Relaxed crystal structures

CaZrN2 (C2/c), relaxed in r2SCAN:
{"group": "C2/c", "cell": {"a": 6.712, "b": 13.223, "c": 5.888, "beta": 126.09}, "sites": [["Zr", "4e", 0, 0.0628, 0.25], ["Zr", "4e", 0, 0.3132, 0.25], ["Ca", "4e", 0, 0.5648, 0.25], ["Ca", "4e", 0, 0.8105, 0.25], ["N", "8f", 0.2355, 0.0632, 0.7187], ["N", "8f", 0.2608, 0.3126, 0.7198]]}

LiScZr2N4 (R-3m), relaxed in r2SCAN:
{"group": "R-3m", "cell": {"a": 3.237, "c": 31.053}, "sites": [["Li", "3a", 0, 0, 0], ["Sc", "3b", 0, 0, 0.5], ["Zr", "6c", 0, 0, 0.2545], ["N", "6c", 0, 0, 0.1255], ["N", "6c", 0, 0, 0.3803]]}

NaScZr2N4 (R-3m), relaxed in PBEsol:
{"group": "R-3m", "cell": {"a": 3.235, "c": 32.618}, "sites": [["Na", "3a", 0, 0, 0], ["Sc", "3b", 0, 0, 0.5], ["Zr", "6c", 0, 0, 0.2493], ["N", "6c", 0, 0, 0.1279], ["N", "6c", 0, 0, 0.3871]]}

NaYZr2N4 (R-3m), relaxed in PBEsol:
{"group": "R-3m", "cell": {"a": 3.303, "c": 33.292}, "sites": [["Na", "3a", 0, 0, 0], ["Y", "3b", 0, 0, 0.5], ["Zr", "6c", 0, 0, 0.2518], ["N", "6c", 0, 0, 0.1243], ["N", "6c", 0, 0, 0.3862]]}

BaZrN2 (P4/nmm), relaxed in PBEsol:
{"group": "P4/nmm", "origin": 2, "cell": {"a": 4.137, "c": 8.318}, "sites": [["Ba", "2c", 0.25, 0.25, 0.8478], ["Zr", "2c", 0.25, 0.25, 0.4125], ["N", "2c", 0.25, 0.25, 0.1736], ["N", "2b", 0.75, 0.25, 0.5]]}

SrZrAsN (P4/nmm), relaxed in r2SCAN:
{"group": "P4/nmm", "origin": 2, "cell": {"a": 4.255, "c": 9.973}, "sites": [["Sr", "2c", 0.25, 0.25, 0.8543], ["Zr", "2c", 0.25, 0.25, 0.4348], ["As", "2c", 0.25, 0.25, 0.1754], ["N", "2b", 0.75, 0.25, 0.5]]}

KScZr2N4 (R-3m), relaxed in PBEsol:
{"group": "R-3m", "cell": {"a": 3.248, "c": 34.675}, "sites": [["K", "3a", 0, 0, 0], ["Sc", "3b", 0, 0, 0.5], ["Zr", "6c", 0, 0, 0.2442], ["N", "6c", 0, 0, 0.1303], ["N", "6c", 0, 0, 0.394]]}

KZr2N3 (I4/mmm), relaxed in PBEsol:
{"group": "I4/mmm", "cell": {"a": 4.105, "c": 11.036}, "sites": [["K", "2b", 0, 0, 0.5], ["Zr", "4e", 0, 0, 0.1818], ["N", "2a", 0, 0, 0], ["N", "4d", 0, 0.5, 0.25]]}

K2HfZr3N6 (Amm2), relaxed in r2SCAN:
{"group": "Amm2", "cell": {"a": 5.83, "b": 5.831, "c": 11.043}, "sites": [["K", "2a", 0, 0, 0.5007], ["K", "2b", 0.5, 0, 0], ["Hf", "2a", 0, 0, 0.1816], ["Zr", "2a", 0, 0, 0.8182], ["Zr", "2b", 0.5, 0, 0.6799], ["Zr", "2b", 0.5, 0, 0.3168], ["N", "2a", 0, 0, 0.0002], ["N", "2b", 0.5, 0, 0.4985], ["N", "8f", 0.2488, 0.249, 0.2478]]}
